Relaxed point defects in HfTi4N6 (Cmcm)

Each is one defect in a periodic cell, named by the atoms that it adds and removes. Nearby atoms may have rearranged, and its site needn't be the most stable one. Unless it was free, the lattice is the bulk crystal's, which may come from another functional.

Be in place of one N atom (BeHf10N59Ti40), relaxed in r2SCAN:
110
Lattice="-7.4059 -4.9146 0 7.4059 -4.9146 0 0 0 15.1678" pbc="T T T"
N 1.47 -4.928 0.004
N 4.43 -4.925 -0.001
Ti -1.502 -8.499 0.68
Ti 1.464 -8.524 0.687
Ti -2.939 -3.561 0.689
Ti -0.004 -3.605 0.689
Ti 2.925 -3.589 0.684
N -2.977 -7.194 1.296
N -0.006 -7.204 1.304
N 2.962 -7.196 1.31
N -1.485 -2.276 1.321
N 1.461 -2.267 1.268
Ti -0.057 -0.933 1.788
Ti -4.377 -5.885 1.881
Ti -1.476 -5.924 2.013
Ti 1.472 -5.943 2.014
Ti 4.432 -5.901 2.038
N -5.933 -4.564 2.523
N -2.968 -4.525 2.489
N -0.014 -4.518 2.485
N 2.948 -4.518 2.488
N 5.892 -4.504 2.488
Hf -0.066 -8.349 3.793
N -1.514 -6.787 3.793
N 1.462 -6.799 3.793
N 4.482 -6.804 3.793
N -4.612 -6.739 3.793
Be -5.903 -5.68 3.792
Hf -1.521 -3.502 3.793
Hf 1.47 -3.534 3.793
Hf -4.438 -3.39 3.793
Hf 4.391 -3.399 3.793
N -5.933 -4.564 5.062
N -2.968 -4.525 5.097
N -0.014 -4.518 5.1
N 2.948 -4.518 5.097
N 5.892 -4.504 5.097
Ti 4.432 -5.901 5.547
Ti -1.475 -5.925 5.571
Ti 1.472 -5.943 5.57
Ti -4.377 -5.885 5.704
Ti -0.057 -0.933 5.798
N -2.977 -7.194 6.289
N -0.006 -7.204 6.281
N 2.962 -7.196 6.275
N -1.485 -2.276 6.264
N 1.461 -2.267 6.317
Ti -1.502 -8.5 6.905
Ti 1.464 -8.525 6.898
Ti -2.938 -3.561 6.896
Ti -0.004 -3.605 6.896
Ti 2.925 -3.589 6.902
N -0.008 -9.822 7.617
N -4.451 -4.928 7.59
N -1.485 -4.923 7.589
N 1.47 -4.928 7.581
N 4.43 -4.925 7.587
Ti -2.958 -6.254 8.291
Ti 2.947 -6.253 8.274
Ti -0.004 -6.25 8.28
Ti 1.463 -1.36 8.283
Ti -1.493 -1.342 8.265
N -1.495 -7.568 8.887
N 1.48 -7.573 8.869
N -2.98 -2.667 8.877
N -0.012 -2.659 8.89
N 2.96 -2.665 8.887
Ti -0.012 -8.861 9.581
Ti -4.454 -3.926 9.605
Ti -1.491 -3.917 9.619
Ti 1.474 -3.921 9.623
Ti 4.436 -3.923 9.621
N -5.926 -5.331 10.072
N -2.969 -5.33 10.066
N -0.007 -5.336 10.061
N 2.954 -5.336 10.059
N 5.905 -5.333 10.071
N -0.006 -7.974 11.377
Hf -4.452 -6.391 11.377
Hf -1.482 -6.414 11.377
Hf 1.469 -6.419 11.377
Hf 4.433 -6.398 11.377
N -4.453 -3.063 11.377
N -1.491 -3.055 11.377
N 1.472 -3.055 11.377
N 4.433 -3.059 11.377
Hf -0.011 -1.472 11.377
N -5.927 -5.33 12.682
N -2.969 -5.33 12.687
N -0.007 -5.336 12.692
N 2.955 -5.336 12.695
N 5.905 -5.333 12.682
Ti -4.454 -3.926 13.15
Ti -1.491 -3.918 13.136
Ti 1.474 -3.922 13.132
Ti 4.436 -3.923 13.133
Ti -0.012 -8.861 13.171
N -1.495 -7.569 13.866
N 1.48 -7.573 13.885
N -2.98 -2.667 13.876
N -0.012 -2.659 13.863
N 2.96 -2.665 13.866
Ti -2.959 -6.254 14.463
Ti 2.947 -6.253 14.48
Ti -0.004 -6.25 14.474
Ti 1.463 -1.36 14.47
Ti -1.493 -1.342 14.489
N -0.008 -9.822 15.136
N -4.451 -4.927 15.163
N -1.485 -4.923 15.164
